Relaxed structures: Fm-3m Al(111) on C2/c Bi2Se3O10(110)

18 cells of Al(111) on 2 of Bi2Se3O10(110), with [10-1] along [1-10]; the film is strained by +3.8% and +2.4% in the plane and −2.3% along its normal. The learned potential PET-MAD placed the film on the substrate, for up to three pairs of terminations. DFT then relaxed up to 6 Å on each side of the interface, with the rest of the substrate held and the rest of the film rigid, and the same atoms of each slab alone.

The strained slab of Fm-3m Al(111) alone (Al108), relaxed in r2SCAN+rVV10:
108
Lattice="-3.0391 8.1587 0 -13.0181 -8.1587 0 0 0 25.6" pbc="T T F"
Al -11.821 -5.688 7.164
Al -7.144 -3.875 7.164
Al -9.989 -3.421 7.164
Al -12.834 -2.968 7.164
Al -5.312 -1.608 7.164
Al -8.157 -1.155 7.164
Al -11.002 -0.702 7.164
Al -13.847 -0.248 7.164
Al -0.635 0.205 7.164
Al -3.48 0.658 7.164
Al -6.325 1.111 7.164
Al -9.17 1.565 7.164
Al -12.015 2.018 7.164
Al -1.648 2.924 7.164
Al -4.493 3.378 7.164
Al -7.338 3.831 7.164
Al -2.661 5.644 7.164
Al -5.506 6.097 7.164
Al -12.089 -7.343 9.438
Al -10.257 -5.077 9.438
Al -13.102 -4.623 9.438
Al -5.58 -3.264 9.438
Al -8.425 -2.81 9.438
Al -11.27 -2.357 9.438
Al -14.115 -1.904 9.438
Al -3.748 -0.997 9.438
Al -6.593 -0.544 9.438
Al -9.438 -0.091 9.438
Al -12.283 0.362 9.438
Al -1.916 1.269 9.438
Al -4.761 1.722 9.438
Al -7.606 2.175 9.438
Al -10.451 2.629 9.438
Al -2.929 3.988 9.438
Al -5.774 4.442 9.438
Al -3.942 6.708 9.438
Al -13.378 -6.276 11.677
Al -8.701 -4.463 11.677
Al -11.546 -4.009 11.677
Al -14.391 -3.556 11.677
Al -6.869 -2.196 11.677
Al -9.714 -1.743 11.677
Al -12.559 -1.29 11.677
Al -15.404 -0.836 11.677
Al -2.192 -0.383 11.677
Al -5.037 0.07 11.677
Al -7.882 0.523 11.677
Al -10.727 0.977 11.677
Al -13.572 1.43 11.677
Al -3.205 2.336 11.677
Al -6.05 2.79 11.677
Al -8.895 3.243 11.677
Al -4.218 5.056 11.677
Al -7.063 5.509 11.677
Al -11.819 -5.671 13.922
Al -7.142 -3.858 13.922
Al -9.987 -3.405 13.922
Al -12.832 -2.952 13.922
Al -5.31 -1.592 13.922
Al -8.155 -1.139 13.922
Al -11 -0.685 13.922
Al -13.845 -0.232 13.922
Al -0.633 0.221 13.922
Al -3.478 0.674 13.922
Al -6.323 1.128 13.922
Al -9.168 1.581 13.922
Al -12.013 2.034 13.922
Al -1.646 2.941 13.922
Al -4.491 3.394 13.922
Al -7.336 3.847 13.922
Al -2.659 5.66 13.922
Al -5.504 6.114 13.922
Al -12.095 -7.323 16.161
Al -10.263 -5.057 16.161
Al -13.108 -4.604 16.161
Al -5.586 -3.244 16.161
Al -8.431 -2.791 16.161
Al -11.276 -2.337 16.161
Al -14.121 -1.884 16.161
Al -3.754 -0.978 16.161
Al -6.599 -0.524 16.161
Al -9.444 -0.071 16.161
Al -12.289 0.382 16.161
Al -1.922 1.289 16.161
Al -4.767 1.742 16.161
Al -7.612 2.195 16.161
Al -10.457 2.648 16.161
Al -2.935 4.008 16.161
Al -5.78 4.462 16.161
Al -3.948 6.728 16.161
Al -13.376 -6.261 18.436
Al -8.699 -4.447 18.436
Al -11.544 -3.994 18.436
Al -14.389 -3.541 18.436
Al -6.867 -2.181 18.436
Al -9.712 -1.728 18.436
Al -12.557 -1.275 18.436
Al -15.402 -0.821 18.436
Al -2.19 -0.368 18.436
Al -5.035 0.085 18.436
Al -7.88 0.538 18.436
Al -10.725 0.992 18.436
Al -13.57 1.445 18.436
Al -3.203 2.351 18.436
Al -6.048 2.805 18.436
Al -8.893 3.258 18.436
Al -4.216 5.071 18.436
Al -7.061 5.524 18.436
